Relaxed structures from a DFT study of Cl substituting for Ti at the metastable form of the coincidence interface of C54 TiSi2(001) with N-terminated TiN(111)

They can include metastable forms and reference structures, such as a clean host or a free molecule. Learned potentials proposed many of the starting structures, and made any amorphous part.

A periodic cell (ClN76Si80Ti96), relaxed in r2SCAN with the first 59 atoms held:
253
Lattice="11.873 4.1324 0 2.3153 12.3972 0 0.2345 0.0124 21.0248" pbc="T T T"
Ti 6.356 7.856 17.347
Ti 3.435 8.077 17.347
Ti 5.11 10.427 17.323
Ti 6.681 12.847 17.29
Ti 1.513 0.639 17.364
Ti 5.979 2.877 17.383
Ti 3.102 3.053 17.412
Ti 10.534 5.026 17.408
Ti 7.616 5.262 17.356
Ti 4.733 5.464 17.391
Ti 12.098 7.407 17.391
Ti 9.21 7.651 17.359
Ti 10.799 10.035 17.421
Ti 7.928 10.238 17.39
Ti 2.23 10.663 17.45
Ti 9.538 12.677 17.424
Ti 11.206 15.053 17.409
Ti 1.791 5.681 17.458
Ti 12.423 12.433 17.457
N 4.486 2.087 18.432
N 7.726 6.929 18.438
N 1.609 2.26 18.488
N 6.113 4.529 18.548
N 10.602 6.675 18.456
N 1.984 7.333 18.47
N 6.452 9.472 18.51
N 5.291 12.108 18.544
N 3.703 9.65 18.623
N 10.833 11.763 18.592
N 7.948 11.984 18.611
N 9.711 14.342 18.601
N 14.264 16.41 18.648
N 9.004 4.4 18.669
N 12.093 9.033 18.698
N 9.258 9.31 18.657
N 12.606 14.183 18.709
N 4.814 7.095 19.03
N 3.217 4.712 19.062
Si 6.618 12.36 19.894
Si 4.128 8.533 19.989
Ti 9.077 11.016 20.009
Ti 4.155 11.219 19.973
Si 8.97 5.514 20.142
Si 1.839 1.852 20.22
Ti 4.311 2.91 20.194
Si 4.253 5.746 20.193
Ti 6.744 7.011 20.166
Ti 11.431 7.12 20.215
Si 9.136 8.355 20.225
Si 6.536 9.832 20.239
Si 9.004 14.188 20.235
Ti 11.276 15.274 20.156
Si 6.627 4.293 20.251
Si 11.645 4.557 20.297
Si 11.561 9.672 20.328
Si 11.361 12.067 20.288
Si 13.204 13.62 20.29
Si 1.997 4.238 20.426
Ti 1.834 7.019 20.368
Ti 2.796 9.056 1.199
Ti 7.588 9.065 1.246
Si 7.557 11.796 1.202
Ti 5.249 13.244 1.182
Ti 9.94 13.195 1.244
Ti 9.986 4.944 1.29
Ti 5.233 4.989 1.292
Si 5.198 7.708 1.291
Si 9.976 10.431 1.342
Si 5.213 10.568 1.268
Si 2.768 11.764 1.272
Si 12.341 14.665 1.344
Si 0.554 2.279 1.415
Si 5.277 2.251 1.38
Si 7.56 3.543 1.362
Si 2.895 3.585 1.403
Si 2.922 6.331 1.368
Si 7.685 6.362 1.364
Si 9.954 7.651 1.393
Ti 12.402 9.084 1.462
Si 12.282 11.754 1.511
Ti 0.491 0.792 3.415
Si 2.881 2.173 3.444
Si 5.295 6.387 3.435
Si 2.811 7.712 3.442
Si 7.611 7.69 3.448
Ti 5.227 9.108 3.38
Si 2.89 10.461 3.413
Si 7.628 10.488 3.389
Si 9.935 11.808 3.444
Si 5.184 11.852 3.372
Ti 7.598 13.184 3.4
Si 5.238 3.579 3.457
Si 9.963 3.564 3.493
Ti 2.87 4.971 3.495
Ti 7.637 4.95 3.494
Si 10.028 6.334 3.482
Si 12.351 7.669 3.548
Ti 10.008 9.072 3.486
Ti 12.338 13.238 3.501
Si 10.01 14.6 3.455
Si 12.411 10.48 3.572
Si 4.214 1.652 5.45
Si 3.921 12.387 5.448
Si 6.452 8.428 5.507
Si 4.002 9.715 5.523
Si 8.745 9.796 5.519
Ti 6.398 11.219 5.539
Ti 1.729 2.884 5.637
Ti 6.476 2.914 5.6
Si 8.857 4.235 5.62
Si 4.114 4.322 5.58
Si 6.37 5.608 5.61
Si 11.269 5.719 5.588
Ti 4.051 7.043 5.574
Ti 8.81 7.004 5.638
Ti 11.135 11.15 5.634
Si 8.823 12.593 5.613
Ti 13.523 15.229 5.599
Si 1.654 5.585 5.671
Si 1.71 8.401 5.651
Si 11.183 8.435 5.675
Si 11.101 13.843 5.662
Si 2.735 1.036 7.162
Si 10.808 4.376 7.511
Si 8.519 8.495 7.622
Si 6.385 9.714 7.551
Ti 4.118 2.992 7.723
Si 3.941 5.614 7.655
Ti 6.372 7.045 7.682
Ti 4.09 11.073 7.668
Ti 8.853 11.07 7.704
Si 8.632 5.53 7.846
Ti 1.7 6.972 7.787
Ti 11.09 7.068 7.804
Si 4.151 8.395 7.76
Si 11.373 9.762 7.78
Si 11.153 12.515 7.803
Si 8.727 13.884 7.808
Ti 11.089 15.243 7.815
Si 1.651 4.18 7.883
Si 6.474 4.309 7.862
Si 13.414 13.907 7.861
Si 6.662 12.14 8.153
Cl 0.869 0.636 8.892
Si 8.074 6.998 9.548
Si 9.701 9.258 9.455
Si 3.205 9.596 9.528
Si 5.638 8.081 9.816
Ti 4.964 5.447 9.914
Si 5.493 10.964 9.883
Si 9.411 11.823 10.007
Ti 12.435 12.517 10.035
Ti 6.035 2.833 10.052
Si 3.169 3.078 10.109
Ti 10.493 4.979 10.084
Si 1.784 5.803 10.108
Si 12.099 7.471 10.202
Si 11.18 15.068 10.297
N 6.181 9.52 10.753
N 3.167 4.772 10.912
N 1.658 2.52 11.038
N 4.427 2.217 11.144
N 4.896 7.127 11.116
N 12.349 9.047 11.066
N 10.852 11.757 11.09
N 9.017 4.229 11.223
N 6.116 4.493 11.181
N 10.762 6.694 11.176
N 7.798 6.926 11.233
N 1.881 7.263 11.19
N 9.41 9.278 11.188
N 3.46 9.691 11.246
N 8.166 11.918 11.231
N 5.199 12.044 11.209
N 12.435 14.129 11.236
N 9.747 14.366 11.208
N 11.778 4.095 11.325
Ti 3.026 1.327 12.308
Ti 7.891 8.595 12.345
Ti 6.644 11.19 12.347
Ti 3.617 11.41 12.321
Ti 7.475 3.656 12.447
Ti 9.168 5.965 12.375
Ti 6.264 6.159 12.384
Ti 3.323 6.449 12.373
Ti 10.72 8.333 12.415
Ti 4.914 8.791 12.391
Ti 2.004 8.982 12.4
Ti 12.24 10.752 12.425
Ti 8.159 13.589 12.352
Ti 4.611 3.833 12.48
Ti 1.76 4.043 12.513
Ti 12.043 5.712 12.456
Ti 9.489 10.947 12.46
Ti 10.973 13.363 12.498
Ti 12.697 15.702 12.508
N 1.523 0.655 13.628
N 5.984 2.862 13.648
N 3.111 3.052 13.64
N 4.723 5.491 13.634
N 9.224 7.646 13.628
N 6.343 7.861 13.592
N 3.432 8.063 13.634
N 7.949 10.223 13.625
N 5.069 10.441 13.592
N 6.685 12.848 13.6
N 10.515 5.035 13.67
N 7.639 5.266 13.668
N 1.838 5.701 13.66
N 12.127 7.429 13.657
N 10.832 10.008 13.695
N 2.199 10.648 13.671
N 12.412 12.398 13.676
N 9.541 12.639 13.692
N 11.176 15.034 13.717
Ti 7.711 6.916 14.846
Ti 8.061 11.9 14.837
Ti 5.173 12.098 14.817
Ti 4.475 2.158 14.869
Ti 1.625 2.358 14.887
Ti 9.005 4.31 14.915
Ti 6.1 4.529 14.928
Ti 3.241 4.75 14.918
Ti 10.631 6.706 14.909
Ti 4.845 7.107 14.857
Ti 1.955 7.308 14.928
Ti 12.222 9.089 14.915
Ti 9.329 9.321 14.879
Ti 6.45 9.501 14.873
Ti 3.567 9.721 14.881
Ti 12.573 14.06 14.941
Ti 9.69 14.322 14.918
Ti 14.191 16.463 14.925
Ti 10.953 11.691 14.973
N 2.993 1.402 16.1
N 7.502 3.58 16.149
N 12.008 5.741 16.135
N 9.124 5.976 16.136
N 6.21 6.184 16.134
N 10.72 8.386 16.147
N 7.825 8.576 16.106
N 4.958 8.767 16.093
N 6.572 11.171 16.069
N 3.707 11.372 16.14
N 8.179 13.592 16.106
N 4.597 3.807 16.153
N 1.735 4.02 16.161
N 3.336 6.392 16.172
N 2.067 8.994 16.173
N 12.326 10.752 16.2
N 9.424 10.985 16.173
N 11.051 13.375 16.185
N 12.708 15.74 16.174

A periodic cell (ClN76Si80Ti96), relaxed in r2SCAN with the first 59 atoms held:
253
Lattice="11.873 4.1324 0 2.3153 12.3972 0 0.2345 0.0124 21.0248" pbc="T T T"
Ti 6.356 7.856 17.347
Ti 3.435 8.077 17.347
Ti 5.11 10.427 17.323
Ti 6.681 12.847 17.29
Ti 1.513 0.639 17.364
Ti 5.979 2.877 17.383
Ti 3.102 3.053 17.412
Ti 10.534 5.026 17.408
Ti 7.616 5.262 17.356
Ti 4.733 5.464 17.391
Ti 12.098 7.407 17.391
Ti 9.21 7.651 17.359
Ti 10.799 10.035 17.421
Ti 7.928 10.238 17.39
Ti 2.23 10.663 17.45
Ti 9.538 12.677 17.424
Ti 11.206 15.053 17.409
Ti 1.791 5.681 17.458
Ti 12.423 12.433 17.457
N 4.486 2.087 18.432
N 7.726 6.929 18.438
N 1.609 2.26 18.488
N 6.113 4.529 18.548
N 10.602 6.675 18.456
N 1.984 7.333 18.47
N 6.452 9.472 18.51
N 5.291 12.108 18.544
N 3.703 9.65 18.623
N 10.833 11.763 18.592
N 7.948 11.984 18.611
N 9.711 14.342 18.601
N 14.264 16.41 18.648
N 9.004 4.4 18.669
N 12.093 9.033 18.698
N 9.258 9.31 18.657
N 12.606 14.183 18.709
N 4.814 7.095 19.03
N 3.217 4.712 19.062
Si 6.618 12.36 19.894
Si 4.128 8.533 19.989
Ti 9.077 11.016 20.009
Ti 4.155 11.219 19.973
Si 8.97 5.514 20.142
Si 1.839 1.852 20.22
Ti 4.311 2.91 20.194
Si 4.253 5.746 20.193
Ti 6.744 7.011 20.166
Ti 11.431 7.12 20.215
Si 9.136 8.355 20.225
Si 6.536 9.832 20.239
Si 9.004 14.188 20.235
Ti 11.276 15.274 20.156
Si 6.627 4.293 20.251
Si 11.645 4.557 20.297
Si 11.561 9.672 20.328
Si 11.361 12.067 20.288
Si 13.204 13.62 20.29
Si 1.997 4.238 20.426
Ti 1.834 7.019 20.368
Ti 2.791 9.055 1.203
Ti 7.584 9.055 1.249
Si 7.55 11.791 1.212
Ti 5.241 13.235 1.185
Ti 9.935 13.182 1.237
Ti 9.982 4.937 1.292
Ti 5.226 4.982 1.283
Si 5.192 7.71 1.29
Si 5.207 10.561 1.275
Si 2.768 11.766 1.29
Si 12.342 14.661 1.341
Si 5.266 2.209 1.36
Si 0.55 2.255 1.426
Si 7.559 3.532 1.352
Si 2.886 3.572 1.402
Si 2.912 6.326 1.374
Si 7.682 6.357 1.364
Si 9.948 7.64 1.406
Si 9.974 10.418 1.351
Ti 12.396 9.075 1.456
Si 12.278 11.764 1.494
Si 5.251 3.545 3.395
Si 5.261 6.376 3.418
Ti 5.214 9.096 3.395
Si 2.873 10.465 3.442
Si 7.628 10.484 3.386
Si 5.151 11.83 3.379
Ti 7.583 13.186 3.422
Si 10.023 14.582 3.434
Ti 0.484 0.787 3.463
Si 2.895 2.163 3.45
Si 9.965 3.539 3.491
Ti 7.631 4.936 3.48
Ti 2.855 4.957 3.494
Si 10.038 6.323 3.504
Si 2.799 7.712 3.455
Si 7.602 7.68 3.457
Si 12.318 7.655 3.537
Ti 9.993 9.065 3.509
Si 12.364 10.494 3.537
Si 9.918 11.804 3.456
Ti 12.331 13.23 3.494
Ti 6.44 2.857 5.525
Si 4.171 4.196 5.503
Si 6.448 8.42 5.522
Si 3.983 9.71 5.545
Ti 6.387 11.171 5.524
Si 4.063 12.541 5.545
Si 4.056 1.469 5.568
Ti 1.714 2.905 5.617
Si 8.879 4.231 5.615
Si 1.553 5.623 5.595
Si 6.346 5.62 5.55
Ti 4.042 7.028 5.586
Si 1.707 8.418 5.644
Si 8.739 9.817 5.554
Ti 11.128 11.148 5.647
Si 8.802 12.587 5.638
Si 11.207 5.597 5.676
Ti 8.805 6.989 5.65
Si 11.17 8.403 5.694
Si 11.085 13.836 5.651
Ti 13.531 15.26 5.653
Si 3.404 5.4 7.379
Si 6.894 4.25 7.503
Si 1.77 1.468 7.63
Si 8.5 8.505 7.635
Si 6.373 9.747 7.585
Ti 4.092 11.092 7.646
Ti 4.02 2.892 7.704
Ti 6.421 7.019 7.67
Si 11.371 4.23 7.833
Ti 1.597 6.972 7.767
Ti 11.156 7.017 7.827
Si 11.302 9.753 7.801
Ti 8.694 11.115 7.78
Si 11.085 12.524 7.822
Si 6.429 12.557 7.77
Si 13.411 13.822 7.844
Si 8.695 13.971 7.813
Ti 11.189 15.235 7.817
Si 8.908 5.541 7.861
Si 4.146 8.34 7.854
Si 1.539 4.13 8.013
Cl 5.142 5.114 8.869
Si 8.076 6.988 9.542
Si 9.646 9.303 9.479
Si 3.209 9.736 9.536
Si 5.839 10.982 9.696
Si 5.667 8.026 9.909
Ti 3.739 12.81 9.863
Ti 10.42 5.035 10.047
Si 9.431 11.865 10.024
Ti 12.434 12.526 10.028
Ti 6.029 2.958 10.12
Si 3.134 3.095 10.14
Si 1.776 5.745 10.158
Si 12.051 7.414 10.179
Si 11.204 15.077 10.297
N 6.231 9.513 10.784
N 1.63 2.398 10.937
N 3.076 4.703 11.031
N 4.44 2.255 11.143
N 12.313 8.993 11.081
N 10.858 11.757 11.103
N 5.217 12.066 11.069
N 11.848 4.119 11.164
N 9.01 4.225 11.244
N 10.736 6.709 11.218
N 7.789 6.924 11.229
N 1.874 7.249 11.163
N 4.895 7.174 11.207
N 9.395 9.286 11.207
N 3.475 9.695 11.244
N 8.167 11.934 11.233
N 12.448 14.132 11.233
N 9.737 14.388 11.167
N 6.147 4.476 11.311
Ti 3.071 1.364 12.349
Ti 6.242 6.143 12.338
Ti 3.352 6.456 12.324
Ti 7.867 8.601 12.345
Ti 6.605 11.206 12.32
Ti 8.164 13.605 12.345
Ti 9.158 5.971 12.39
Ti 10.712 8.351 12.427
Ti 4.915 8.83 12.4
Ti 2.021 8.977 12.388
Ti 12.237 10.755 12.427
Ti 3.656 11.403 12.355
Ti 12.77 15.739 12.45
Ti 7.531 3.635 12.495
Ti 4.608 3.864 12.462
Ti 1.732 4.026 12.531
Ti 12.027 5.72 12.487
Ti 9.474 10.953 12.468
Ti 10.978 13.379 12.494
N 1.53 0.663 13.632
N 3.113 3.056 13.644
N 4.723 5.499 13.628
N 1.839 5.686 13.64
N 9.215 7.646 13.631
N 6.342 7.868 13.596
N 3.436 8.059 13.622
N 7.935 10.239 13.614
N 5.076 10.466 13.599
N 6.694 12.853 13.611
N 5.989 2.864 13.652
N 10.523 5.028 13.665
N 7.632 5.273 13.663
N 12.109 7.422 13.674
N 10.827 10.014 13.696
N 2.206 10.645 13.667
N 12.417 12.398 13.668
N 9.549 12.645 13.689
N 11.21 15.028 13.713
Ti 4.847 7.111 14.847
Ti 8.062 11.91 14.835
Ti 5.172 12.102 14.828
Ti 4.48 2.161 14.879
Ti 1.625 2.349 14.896
Ti 9.018 4.303 14.902
Ti 6.11 4.531 14.926
Ti 3.238 4.744 14.906
Ti 10.628 6.701 14.901
Ti 7.71 6.913 14.857
Ti 1.957 7.299 14.929
Ti 12.215 9.086 14.92
Ti 9.327 9.318 14.879
Ti 6.457 9.517 14.874
Ti 3.576 9.721 14.876
Ti 12.57 14.063 14.925
Ti 9.686 14.312 14.93
Ti 14.195 16.457 14.933
Ti 10.959 11.683 14.97
N 2.994 1.406 16.105
N 7.508 3.581 16.146
N 12.005 5.738 16.137
N 9.124 5.972 16.14
N 6.209 6.185 16.135
N 10.717 8.383 16.149
N 7.823 8.578 16.106
N 4.96 8.768 16.091
N 6.576 11.176 16.071
N 3.708 11.373 16.141
N 8.182 13.595 16.109
N 4.598 3.811 16.153
N 1.735 4.018 16.161
N 3.336 6.39 16.168
N 2.071 8.993 16.163
N 12.328 10.749 16.199
N 9.423 10.986 16.171
N 11.06 13.373 16.18
N 12.712 15.735 16.176

A periodic cell (ClN76Si80Ti96), relaxed in r2SCAN with the first 59 atoms held:
253
Lattice="11.873 4.1324 0 2.3153 12.3972 0 0.2345 0.0124 21.0248" pbc="T T T"
Ti 6.356 7.856 17.347
Ti 3.435 8.077 17.347
Ti 5.11 10.427 17.323
Ti 6.681 12.847 17.29
Ti 1.513 0.639 17.364
Ti 5.979 2.877 17.383
Ti 3.102 3.053 17.412
Ti 10.534 5.026 17.408
Ti 7.616 5.262 17.356
Ti 4.733 5.464 17.391
Ti 12.098 7.407 17.391
Ti 9.21 7.651 17.359
Ti 10.799 10.035 17.421
Ti 7.928 10.238 17.39
Ti 2.23 10.663 17.45
Ti 9.538 12.677 17.424
Ti 11.206 15.053 17.409
Ti 1.791 5.681 17.458
Ti 12.423 12.433 17.457
N 4.486 2.087 18.432
N 7.726 6.929 18.438
N 1.609 2.26 18.488
N 6.113 4.529 18.548
N 10.602 6.675 18.456
N 1.984 7.333 18.47
N 6.452 9.472 18.51
N 5.291 12.108 18.544
N 3.703 9.65 18.623
N 10.833 11.763 18.592
N 7.948 11.984 18.611
N 9.711 14.342 18.601
N 14.264 16.41 18.648
N 9.004 4.4 18.669
N 12.093 9.033 18.698
N 9.258 9.31 18.657
N 12.606 14.183 18.709
N 4.814 7.095 19.03
N 3.217 4.712 19.062
Si 6.618 12.36 19.894
Si 4.128 8.533 19.989
Ti 9.077 11.016 20.009
Ti 4.155 11.219 19.973
Si 8.97 5.514 20.142
Si 1.839 1.852 20.22
Ti 4.311 2.91 20.194
Si 4.253 5.746 20.193
Ti 6.744 7.011 20.166
Ti 11.431 7.12 20.215
Si 9.136 8.355 20.225
Si 6.536 9.832 20.239
Si 9.004 14.188 20.235
Ti 11.276 15.274 20.156
Si 6.627 4.293 20.251
Si 11.645 4.557 20.297
Si 11.561 9.672 20.328
Si 11.361 12.067 20.288
Si 13.204 13.62 20.29
Si 1.997 4.238 20.426
Ti 1.834 7.019 20.368
Ti 2.801 9.078 1.213
Ti 7.594 9.082 1.245
Si 7.558 11.818 1.212
Ti 9.951 13.21 1.242
Ti 5.253 13.258 1.183
Ti 5.239 5.006 1.298
Ti 9.991 4.962 1.289
Si 5.201 7.727 1.309
Si 9.979 10.445 1.338
Si 5.22 10.583 1.279
Si 2.776 11.785 1.291
Si 12.355 14.693 1.339
Si 0.556 2.277 1.413
Si 5.279 2.258 1.378
Si 2.899 3.597 1.4
Si 7.573 3.564 1.358
Si 2.928 6.357 1.377
Si 7.688 6.385 1.365
Si 9.957 7.671 1.391
Ti 12.407 9.1 1.454
Si 12.289 11.769 1.502
Si 2.914 2.193 3.441
Ti 5.21 9.136 3.413
Si 2.875 10.5 3.45
Si 7.635 10.512 3.381
Si 9.938 11.836 3.448
Si 5.159 11.863 3.377
Ti 7.59 13.218 3.423
Si 9.998 14.614 3.438
Ti 0.495 0.828 3.451
Si 5.232 3.588 3.453
Si 9.973 3.59 3.5
Ti 2.866 4.982 3.491
Ti 7.627 4.975 3.486
Si 5.283 6.405 3.458
Si 10.019 6.362 3.472
Si 7.592 7.717 3.456
Si 12.341 7.684 3.519
Si 2.792 7.752 3.481
Ti 9.995 9.1 3.49
Ti 12.336 13.262 3.473
Si 12.397 10.5 3.558
Si 6.462 8.469 5.536
Ti 6.412 11.228 5.519
Si 4.083 12.62 5.533
Si 4.093 1.545 5.582
Ti 1.738 2.942 5.597
Ti 6.467 2.951 5.571
Si 4.125 4.314 5.576
Si 8.869 4.327 5.614
Si 1.667 5.635 5.628
Si 6.389 5.643 5.622
Si 11.18 5.691 5.61
Ti 8.811 7.048 5.633
Ti 4.053 7.09 5.604
Si 11.195 8.433 5.629
Si 3.989 9.791 5.578
Si 8.757 9.841 5.551
Ti 11.144 11.206 5.625
Si 8.804 12.608 5.602
Si 11.183 13.988 5.582
Si 1.694 8.478 5.658
Ti 13.565 15.342 5.668
Si 1.878 1.555 7.644
Si 4.005 5.612 7.625
Si 8.528 8.533 7.635
Si 6.43 9.828 7.6
Ti 4.169 11.22 7.629
Si 10.727 12.786 7.611
Ti 4.058 2.975 7.728
Si 11.519 4.565 7.746
Ti 6.377 7.084 7.689
Si 11.338 9.726 7.668
Si 8.808 5.578 7.824
Ti 1.755 6.919 7.764
Ti 11.166 7.112 7.81
Si 4.129 8.422 7.836
Ti 8.776 11.134 7.778
Si 6.517 12.566 7.773
Si 8.625 14.043 7.771
Ti 11.042 15.385 7.762
Si 1.643 4.243 7.934
Si 6.448 4.345 7.855
Si 13.428 14.698 8.174
Cl 12.291 12.321 9.125
Si 8.054 6.991 9.539
Si 9.758 9.206 9.467
Si 3.307 9.839 9.509
Si 5.822 10.994 9.703
Si 5.702 8.08 9.845
Ti 1.456 0.493 9.896
Ti 4.98 5.448 9.91
Ti 10.424 5.048 10.019
Ti 6.045 2.852 10.073
Si 3.206 3.091 10.093
Si 9.455 11.714 10.136
Si 1.847 5.774 10.186
Si 12.075 7.458 10.153
Si 11.243 14.998 10.286
N 6.227 9.52 10.784
N 1.665 2.434 10.926
N 3.195 4.734 10.952
N 11.856 4.13 11.14
N 4.918 7.121 11.119
N 12.36 9.013 11.066
N 5.216 12.065 11.073
N 4.441 2.213 11.152
N 9.018 4.202 11.194
N 6.13 4.488 11.192
N 10.76 6.714 11.191
N 7.798 6.92 11.231
N 9.398 9.275 11.202
N 3.462 9.675 11.207
N 9.758 14.336 11.172
N 1.935 7.175 11.269
N 10.788 11.678 11.281
N 8.141 11.889 11.263
N 12.439 14.143 11.293
Ti 7.874 8.585 12.343
Ti 1.956 8.95 12.268
Ti 6.583 11.189 12.334
Ti 3.646 11.387 12.345
Ti 3.061 1.351 12.358
Ti 7.515 3.633 12.44
Ti 9.169 5.96 12.372
Ti 6.281 6.141 12.386
Ti 3.386 6.412 12.412
Ti 10.715 8.347 12.423
Ti 4.907 8.781 12.38
Ti 12.225 10.758 12.382
Ti 10.991 13.339 12.448
Ti 8.172 13.573 12.358
Ti 12.772 15.771 12.44
Ti 4.623 3.823 12.485
Ti 1.76 4.021 12.524
Ti 12.039 5.727 12.473
Ti 9.42 10.911 12.55
N 1.527 0.655 13.627
N 6.005 2.85 13.647
N 9.22 7.636 13.629
N 6.336 7.85 13.595
N 3.422 8.058 13.607
N 7.903 10.212 13.643
N 5.054 10.436 13.588
N 2.194 10.625 13.632
N 12.42 12.389 13.645
N 6.689 12.84 13.617
N 3.12 3.046 13.651
N 10.525 5.033 13.66
N 7.654 5.256 13.662
N 4.744 5.469 13.659
N 1.844 5.668 13.659
N 12.131 7.425 13.663
N 10.84 10 13.695
N 9.546 12.639 13.701
N 11.2 15.033 13.699
Ti 5.165 12.092 14.824
Ti 4.487 2.15 14.869
Ti 1.63 2.344 14.895
Ti 9.021 4.304 14.902
Ti 6.112 4.525 14.918
Ti 3.244 4.733 14.928
Ti 10.633 6.692 14.892
Ti 7.709 6.908 14.853
Ti 4.84 7.101 14.863
Ti 1.961 7.298 14.912
Ti 12.22 9.078 14.931
Ti 9.328 9.305 14.9
Ti 6.447 9.504 14.864
Ti 3.561 9.708 14.863
Ti 8.049 11.898 14.859
Ti 12.576 14.059 14.906
Ti 9.687 14.313 14.931
Ti 14.198 16.454 14.918
Ti 10.955 11.681 14.955
N 2.995 1.398 16.101
N 7.511 3.579 16.143
N 12.008 5.735 16.136
N 9.127 5.973 16.135
N 6.211 6.179 16.137
N 10.721 8.378 16.149
N 7.817 8.572 16.109
N 4.953 8.764 16.093
N 6.566 11.165 16.077
N 3.705 11.367 16.136
N 8.185 13.591 16.11
N 4.606 3.803 16.155
N 1.737 4.013 16.163
N 3.334 6.387 16.171
N 2.067 8.991 16.16
N 12.328 10.748 16.197
N 9.424 10.983 16.176
N 11.062 13.372 16.175
N 12.712 15.734 16.167
